Relaxed structures from a DFT study of Sn on Si's site at the perfect screw dislocation in Si (Fd-3m)

They can include metastable forms and reference structures, such as a clean host or a free molecule. Learned potentials proposed many of the starting structures, and made any amorphous part.

The defect in the dipole's cell (Si575Sn, charge +2), relaxed in r2SCAN:
576
Lattice="20.3435 -18.8596 1.9249 19.8426 18.8596 -1.9245 0 0 15.3992" pbc="T T T"
Si 28.89 9.816 -0.952
Si 13.284 8.96 -0.695
Si 26.654 9.079 -0.732
Si 13.277 6.605 -0.627
Si 15.502 9.769 -0.556
Si 24.41 13.013 -0.577
Si 17.761 5.875 -0.463
Si 24.438 5.929 -0.53
Si 19.979 6.681 -0.451
Si 19.972 9.04 -0.497
Si 22.193 9.845 -0.538
Si 15.504 12.128 -0.525
Si 22.188 12.205 -0.487
Si 17.721 12.932 -0.449
Si 17.787 3.519 -0.319
Si 17.702 15.289 -0.316
Si 19.912 16.105 -0.296
Si 13.565 -0.454 0.049
Si 15.729 0.36 -0.027
Si 39.065 0.386 0.006
Si 19.855 18.458 -0.045
Si 5.597 0.442 0.079
Si 24.648 -3.501 0.397
Si 13.5 -2.813 0.364
Si 28.669 0.631 0.407
Si 5.487 2.786 0.36
Si 34.547 3.496 0.398
Si 26.869 -2.693 0.538
Si 32.336 2.692 0.534
Si 11.314 -3.702 0.647
Si 7.717 3.509 0.61
Si 11.305 -6.021 0.723
Si 7.71 5.882 0.705
Si 29.144 -6.678 0.838
Si 30.014 6.675 0.855
Si 30.021 9.033 0.927
Si 9.052 -6.684 1.046
Si 9.927 9.01 0.969
Si 9.924 6.648 1.051
Si 31.369 -5.931 1.192
Si 27.756 6.034 1.188
Si 12.164 9.744 1.194
Si 25.543 9.855 1.24
Si 31.362 -3.566 1.288
Si 12.2 2.675 1.349
Si 27.742 3.721 1.276
Si 14.408 5.839 1.342
Si 25.542 12.219 1.3
Si 6.763 -2.662 1.377
Si 16.628 6.641 1.438
Si 23.321 6.708 1.406
Si 16.625 9 1.384
Si 23.317 9.068 1.371
Si 18.845 9.803 1.428
Si 14.383 12.907 1.39
Si 4.545 -3.483 1.498
Si 33.586 -2.805 1.524
Si 25.563 2.799 1.539
Si 14.421 3.481 1.493
Si 21.102 5.905 1.48
Si 18.839 12.161 1.47
Si 21.056 12.968 1.459
Si 10.282 -0.55 1.604
Si 18.913 2.735 1.638
Si 21.123 3.546 1.618
Si 21.031 15.323 1.602
Si 33.517 -0.459 1.837
Si 23.312 -0.38 1.93
Si 2.2 0.418 1.904
Si 12.4 0.352 1.885
Si 18.982 0.383 1.906
Si 25.469 0.436 1.859
Si 35.729 0.358 1.923
Si 16.776 -0.432 1.955
Si 6.677 -0.338 2.026
Si 19.161 -16.121 2.185
Si 21.37 -15.305 2.204
Si 21.279 -3.538 2.211
Si 16.829 -2.787 2.19
Si 21.35 -12.948 2.339
Si 19.09 -6.696 2.344
Si 14.616 -3.588 2.293
Si 23.488 -2.723 2.259
Si 35.664 2.705 2.274
Si 4.362 3.576 2.286
Si 16.892 -12.21 2.38
Si 23.568 -12.146 2.412
Si 16.881 -9.853 2.432
Si 23.568 -9.787 2.444
Si 19.101 -9.053 2.389
Si 14.63 -5.945 2.426
Si 21.307 -5.893 2.355
Si 14.672 -13.007 2.474
Si 25.792 -6.626 2.513
Si 10.151 -2.773 2.514
Si 12.414 -9.09 2.629
Si 25.787 -8.982 2.581
Si 12.414 -6.741 2.635
Si 28.039 -3.491 2.58
Si 31.16 3.497 2.573
Si 28.028 -5.861 2.702
Si 8.812 2.867 2.656
Si 31.153 5.859 2.707
Si 8.709 0.562 2.932
Si 28.769 0.599 2.874
Si 28.892 9.833 2.906
Si 7.933 -5.865 3.036
Si 11.058 5.844 3.042
Si 32.517 -6.769 3.11
Si 28.905 2.905 3.115
Si 7.944 -3.496 3.155
Si 30.247 -2.771 3.213
Si 11.058 3.479 3.185
Si 13.284 6.622 3.231
Si 26.653 6.737 3.169
Si 13.282 8.982 3.163
Si 26.656 9.09 3.15
Si 24.434 5.938 3.331
Si 15.504 9.775 3.296
Si 22.19 9.838 3.31
Si 15.501 12.133 3.325
Si 24.407 13.002 3.262
Si 34.714 -3.595 3.443
Si 17.755 5.867 3.384
Si 19.973 6.675 3.396
Si 19.969 9.034 3.351
Si 22.187 12.198 3.36
Si 17.719 12.937 3.402
Si 36.926 -2.788 3.548
Si 3.395 -2.716 3.478
Si 15.561 2.695 3.473
Si 17.776 3.509 3.527
Si 24.449 3.581 3.46
Si 17.698 15.294 3.536
Si 22.239 2.771 3.565
Si 19.908 16.107 3.558
Si 26.742 -0.334 3.731
Si 3.245 -0.375 3.82
Si 36.896 -0.433 3.794
Si 15.601 0.352 3.832
Si 22.27 0.419 3.841
Si 39.096 0.385 3.839
Si 19.847 18.459 3.832
Si 13.375 -0.46 3.932
Si 20.087 -0.402 3.863
Si 5.409 0.438 3.896
Si 32.502 0.361 3.859
Si 22.497 -16.091 4.104
Si 18.037 -15.344 4.144
Si 17.95 -3.569 4.129
Si 20.16 -2.755 4.108
Si 30.382 -0.546 4.129
Si 24.637 -3.484 4.243
Si 13.486 -2.804 4.212
Si 5.473 2.797 4.211
Si 18.012 -12.985 4.285
Si 24.689 -12.929 4.338
Si 20.231 -12.179 4.274
Si 20.224 -9.819 4.315
Si 15.754 -6.724 4.339
Si 22.441 -6.655 4.302
Si 17.972 -5.925 4.264
Si 34.524 3.488 4.257
Si 13.543 -12.237 4.444
Si 15.759 -9.082 4.373
Si 22.446 -9.016 4.356
Si 24.662 -5.848 4.397
Si 26.855 -2.663 4.362
Si 32.303 2.684 4.401
Si 26.911 -12.148 4.509
Si 13.539 -9.884 4.51
Si 26.912 -9.793 4.52
Si 11.254 -3.526 4.461
Si 7.658 3.685 4.496
Si 11.264 -5.9 4.559
Si 7.67 6.004 4.569
Si 29.15 -6.686 4.688
Si 30.018 6.66 4.697
Si 29.141 -9.045 4.765
Si 9.931 9.022 4.818
Si 30.018 9.022 4.771
Si 9.048 -6.664 4.905
Si 9.921 6.664 4.895
Si 31.402 -6.024 5.011
Si 27.796 5.909 5.045
Si 31.414 -3.702 5.079
Si 27.802 3.541 5.145
Si 12.162 9.766 5.061
Si 25.526 9.882 5.093
Si 6.772 -2.694 5.197
Si 12.211 2.645 5.227
Si 14.409 5.823 5.191
Si 16.626 8.997 5.234
Si 23.31 9.071 5.223
Si 25.527 12.234 5.156
Si 14.384 12.909 5.246
Si 4.551 -3.5 5.336
Si 14.43 3.461 5.348
Si 21.093 5.909 5.331
Si 16.629 6.636 5.289
Si 23.31 6.712 5.259
Si 18.848 9.802 5.277
Si 18.844 12.162 5.317
Si 21.063 12.971 5.308
Si 33.598 -2.813 5.372
Si 25.576 2.794 5.385
Si 21.042 15.329 5.448
Si 8.69 0.532 5.452
Si 18.903 2.737 5.485
Si 21.113 3.552 5.467
Si 33.664 -0.453 5.692
Si 6.572 -0.371 5.731
Si 18.958 0.384 5.737
Si 25.661 0.446 5.667
Si 16.771 -0.435 5.761
Si 23.444 -0.371 5.763
Si 2.205 0.416 5.804
Si 35.831 0.36 5.766
Si 12.296 0.321 5.88
Si 19.171 -16.123 6.032
Si 16.821 -2.787 6.031
Si 21.38 -15.313 6.051
Si 14.611 -3.593 6.139
Si 21.288 -3.528 6.065
Si 23.502 -2.715 6.116
Si 35.679 2.701 6.114
Si 4.36 3.575 6.142
Si 21.357 -12.955 6.187
Si 16.885 -12.212 6.233
Si 19.101 -9.051 6.241
Si 19.094 -6.692 6.197
Si 21.313 -5.887 6.206
Si 14.664 -13.014 6.333
Si 23.575 -12.153 6.262
Si 16.879 -9.853 6.284
Si 23.569 -9.796 6.293
Si 14.629 -5.949 6.268
Si 25.794 -9.014 6.424
Si 12.405 -6.73 6.438
Si 25.789 -6.651 6.357
Si 28.011 -3.503 6.399
Si 8.82 2.754 6.362
Si 31.126 3.484 6.441
Si 12.407 -9.087 6.452
Si 28.013 -5.87 6.543
Si 10.161 -2.883 6.507
Si 31.135 5.853 6.561
Si 30.363 -0.581 6.652
Si 28.889 9.819 6.75
Si 10.262 -0.578 6.783
Si 7.916 -5.859 6.896
Si 30.259 -2.89 6.92
Si 11.041 5.841 6.883
Si 32.509 -6.741 6.991
Si 7.913 -3.495 7.035
Si 11.027 3.474 7.006
Si 26.648 6.739 6.969
Si 13.287 8.955 7.001
Si 26.652 9.086 6.972
Si 28.911 2.774 7.075
Si 13.278 6.601 7.072
Si 15.503 9.768 7.144
Si 24.41 13.014 7.125
Si 17.761 5.876 7.238
Si 24.436 5.932 7.172
Si 19.972 9.041 7.205
Si 22.192 9.846 7.164
Si 15.504 12.128 7.175
Si 22.188 12.206 7.214
Si 17.722 12.931 7.25
Si 34.715 -3.596 7.296
Si 3.415 -2.718 7.321
Si 15.578 2.702 7.333
Si 24.449 3.575 7.305
Si 19.978 6.682 7.251
Si 36.924 -2.787 7.405
Si 22.236 2.77 7.405
Si 17.787 3.519 7.383
Si 17.703 15.287 7.383
Si 19.913 16.104 7.403
Si 32.397 0.321 7.564
Si 22.279 0.414 7.643
Si 3.379 -0.374 7.679
Si 20.075 -0.402 7.689
Si 26.65 -0.373 7.696
Si 36.887 -0.435 7.675
Si 15.728 0.36 7.676
Si 39.072 0.386 7.703
Si 19.861 18.458 7.652
Si 13.564 -0.453 7.751
Si 5.601 0.442 7.779
Si 28.765 0.544 7.942
Si 22.493 -16.089 7.965
Si 18.044 -15.34 7.988
Si 17.942 -3.564 7.976
Si 20.153 -2.754 7.955
Si 18.016 -12.984 8.132
Si 20.233 -12.179 8.119
Si 17.965 -5.922 8.113
Si 24.644 -3.503 8.094
Si 13.5 -2.812 8.064
Si 5.488 2.786 8.059
Si 34.526 3.467 8.094
Si 24.692 -12.928 8.198
Si 20.225 -9.822 8.163
Si 15.752 -9.083 8.223
Si 22.446 -9.02 8.203
Si 15.745 -6.724 8.19
Si 22.44 -6.661 8.151
Si 24.661 -5.863 8.244
Si 26.864 -2.697 8.23
Si 32.307 2.646 8.218
Si 13.526 -12.23 8.295
Si 11.314 -3.701 8.347
Si 7.718 3.509 8.309
Si 26.906 -12.129 8.407
Si 13.523 -9.865 8.356
Si 26.91 -9.779 8.396
Si 11.305 -6.02 8.424
Si 7.71 5.883 8.403
Si 29.148 -6.676 8.532
Si 29.145 -9.039 8.616
Si 30.016 6.672 8.552
Si 30.02 9.031 8.626
Si 9.052 -6.682 8.747
Si 9.924 6.648 8.75
Si 9.927 9.011 8.666
Si 31.369 -5.924 8.869
Si 31.368 -3.556 8.948
Si 27.762 6.01 8.876
Si 12.165 9.744 8.884
Si 25.543 9.856 8.943
Si 12.2 2.676 9.05
Si 27.754 3.691 8.953
Si 14.407 5.84 9.043
Si 25.542 12.22 9.002
Si 6.763 -2.662 9.078
Si 16.628 6.642 9.139
Si 23.321 6.709 9.108
Si 16.624 9 9.085
Si 23.316 9.068 9.072
Si 18.844 9.804 9.129
Si 14.38 12.909 9.088
Si 4.544 -3.482 9.2
Si 33.591 -2.807 9.221
Si 25.569 2.795 9.232
Si 14.42 3.482 9.194
Si 21.102 5.905 9.182
Si 18.838 12.162 9.171
Si 21.055 12.968 9.16
Si 10.281 -0.55 9.305
Si 18.913 2.736 9.339
Si 21.124 3.546 9.32
Si 21.03 15.324 9.303
Si 33.506 -0.458 9.496
Si 25.501 0.433 9.544
Si 23.336 -0.38 9.62
Si 2.204 0.418 9.602
Si 12.399 0.353 9.586
Si 18.982 0.383 9.61
Si 35.723 0.358 9.599
Si 16.777 -0.432 9.658
Si 6.677 -0.338 9.727
Si 19.162 -16.121 9.885
Si 21.371 -15.306 9.903
Si 21.281 -3.539 9.91
Si 16.829 -2.787 9.891
Si 21.35 -12.949 10.038
Si 19.089 -6.699 10.043
Si 14.616 -3.589 9.994
Si 23.491 -2.724 9.958
Si 35.66 2.701 9.969
Si 4.363 3.575 9.985
Si 16.882 -12.222 10.079
Si 23.568 -12.147 10.111
Si 16.875 -9.862 10.131
Si 23.567 -9.789 10.143
Si 19.097 -9.059 10.088
Si 14.63 -5.945 10.127
Si 21.307 -5.895 10.053
Si 14.658 -13.027 10.172
Si 25.792 -6.63 10.212
Si 10.151 -2.772 10.214
Si 12.414 -9.091 10.329
Si 25.786 -8.985 10.279
Si 12.414 -6.742 10.335
Si 28.039 -3.504 10.267
Si 31.156 3.482 10.262
Si 28.028 -5.87 10.398
Si 28.79 0.57 10.434
Si 8.811 2.868 10.356
Si 31.152 5.847 10.402
Si 8.709 0.563 10.633
Si 28.893 9.829 10.605
Si 7.933 -5.865 10.738
Si 11.057 5.847 10.742
Si 32.517 -6.77 10.791
Si 28.911 2.866 10.79
Si 26.661 9.078 10.847
Si 7.944 -3.496 10.856
Si 30.259 -2.809 10.877
Si 11.058 3.481 10.885
Si 13.281 6.628 10.93
Si 26.662 6.72 10.862
Si 13.278 8.989 10.861
Si 24.439 5.934 11.029
Si 15.502 9.777 10.995
Si 22.189 9.838 11.011
Si 15.497 12.135 11.025
Si 24.406 13.003 10.963
Si 34.71 -3.591 11.146
Si 17.754 5.868 11.085
Si 19.973 6.675 11.097
Si 19.968 9.034 11.051
Si 22.186 12.198 11.06
Si 17.715 12.938 11.102
Si 36.925 -2.789 11.246
Si 3.394 -2.715 11.179
Si 15.561 2.696 11.173
Si 17.776 3.509 11.228
Si 24.457 3.577 11.157
Si 17.695 15.296 11.237
Si 22.246 2.769 11.263
Si 19.905 16.108 11.259
Si 26.783 -0.343 11.408
Si 3.244 -0.375 11.521
Si 36.893 -0.433 11.476
Si 15.6 0.353 11.533
Si 22.29 0.416 11.535
Si 32.526 0.36 11.529
Si 39.094 0.384 11.529
Si 19.838 18.459 11.53
Si 30.407 -0.564 11.64
Si 13.375 -0.46 11.632
Si 20.101 -0.402 11.56
Si 5.408 0.438 11.597
Si 22.498 -16.092 11.803
Si 18.033 -15.347 11.841
Si 17.952 -3.569 11.829
Si 20.163 -2.756 11.808
Si 24.644 -3.488 11.941
Si 13.486 -2.805 11.912
Si 5.473 2.797 11.911
Si 18.009 -12.988 11.984
Si 24.689 -12.931 12.038
Si 20.228 -12.181 11.972
Si 20.222 -9.821 12.014
Si 15.755 -6.726 12.038
Si 22.44 -6.657 12.001
Si 17.973 -5.926 11.963
Si 34.52 3.483 11.956
Si 13.54 -12.244 12.142
Si 15.757 -9.085 12.072
Si 22.444 -9.018 12.055
Si 24.662 -5.853 12.095
Si 26.867 -2.674 12.056
Si 32.297 2.676 12.096
Si 26.911 -12.15 12.208
Si 13.538 -9.889 12.208
Si 26.911 -9.796 12.219
Si 11.254 -3.527 12.161
Si 7.657 3.686 12.196
Si 11.264 -5.901 12.258
Si 7.669 6.004 12.27
Si 29.149 -6.689 12.387
Si 30.021 6.651 12.395
Si 29.141 -9.047 12.463
Si 9.93 9.024 12.519
Si 30.019 9.015 12.47
Si 9.048 -6.667 12.605
Si 9.921 6.666 12.596
Si 31.409 -6.041 12.696
Si 27.804 5.887 12.739
Si 31.42 -3.727 12.761
Si 27.812 3.513 12.839
Si 12.159 9.771 12.763
Si 25.529 9.876 12.788
Si 6.772 -2.694 12.898
Si 12.21 2.646 12.926
Si 14.407 5.827 12.89
Si 16.625 8.998 12.933
Si 23.312 9.069 12.922
Si 25.529 12.23 12.853
Si 14.381 12.911 12.947
Si 4.55 -3.499 13.037
Si 14.428 3.464 13.047
Si 21.096 5.908 13.03
Si 16.628 6.637 12.988
Si 23.314 6.709 12.957
Si 18.846 9.803 12.977
Si 18.842 12.163 13.017
Si 21.061 12.972 13.007
Si 33.593 -2.806 13.077
Si 25.581 2.788 13.083
Si 21.04 15.33 13.148
Si 8.689 0.532 13.153
Si 18.906 2.736 13.184
Si 21.117 3.55 13.165
Si 6.571 -0.371 13.431
Si 33.681 -0.439 13.384
Si 18.964 0.382 13.433
Si 25.694 0.443 13.355
Si 16.776 -0.436 13.458
Si 23.468 -0.373 13.458
Si 2.199 0.416 13.504
Si 35.847 0.362 13.453
Si 12.295 0.322 13.579
Si 19.169 -16.125 13.729
Si 21.378 -15.316 13.749
Si 16.822 -2.787 13.73
Si 14.611 -3.594 13.838
Si 21.294 -3.528 13.764
Si 23.511 -2.717 13.815
Si 35.681 2.704 13.812
Si 4.359 3.574 13.842
Si 21.354 -12.959 13.886
Si 16.883 -12.214 13.932
Si 19.1 -9.052 13.94
Si 19.095 -6.693 13.897
Si 21.315 -5.887 13.906
Si 14.661 -13.018 14.033
Si 23.571 -12.16 13.961
Si 16.879 -9.855 13.984
Si 23.562 -9.805 13.992
Si 14.629 -5.95 13.967
Si 25.785 -9.03 14.124
Si 12.405 -6.732 14.136
Si 25.773 -6.673 14.057
Si 27.984 -3.548 14.105
Si 8.82 2.754 14.063
Si 12.407 -9.09 14.151
Si 27.992 -5.902 14.244
Si 10.161 -2.883 14.206
Si 31.122 3.474 14.151
Sn 30.322 -0.563 14.317
Si 31.134 5.847 14.264
Si 10.262 -0.578 14.483
Si 7.916 -5.861 14.595
Si 30.241 -3.06 14.632
Si 11.04 5.842 14.583
Si 32.504 -6.734 14.696
Si 7.913 -3.496 14.734
Si 11.027 3.475 14.706
Si 26.652 6.731 14.663
Si 28.896 2.8 14.812
Si 34.709 -3.593 14.998
Si 3.414 -2.717 15.02
Si 15.578 2.702 15.031
Si 24.452 3.572 15.003
Si 36.919 -2.784 15.106
Si 22.239 2.768 15.104
Si 22.287 0.412 15.336
Si 32.521 0.392 15.306
Si 3.374 -0.374 15.379
Si 20.08 -0.402 15.384
Si 26.626 -0.367 15.423
Si 36.877 -0.433 15.38
Si 22.491 -16.09 15.665
Si 18.045 -15.338 15.686
Si 17.943 -3.564 15.675
Si 20.155 -2.754 15.653
Si 18.017 -12.982 15.831
Si 20.234 -12.179 15.818
Si 17.965 -5.922 15.812
Si 24.69 -12.929 15.898
Si 20.226 -9.821 15.863
Si 15.752 -9.083 15.923
Si 22.446 -9.019 15.903
Si 15.745 -6.724 15.889
Si 22.44 -6.661 15.852
Si 24.661 -5.862 15.944
Si 13.526 -12.232 15.996
Si 26.905 -12.131 16.108
Si 13.523 -9.866 16.056
Si 26.908 -9.782 16.098
Si 29.144 -9.04 16.319
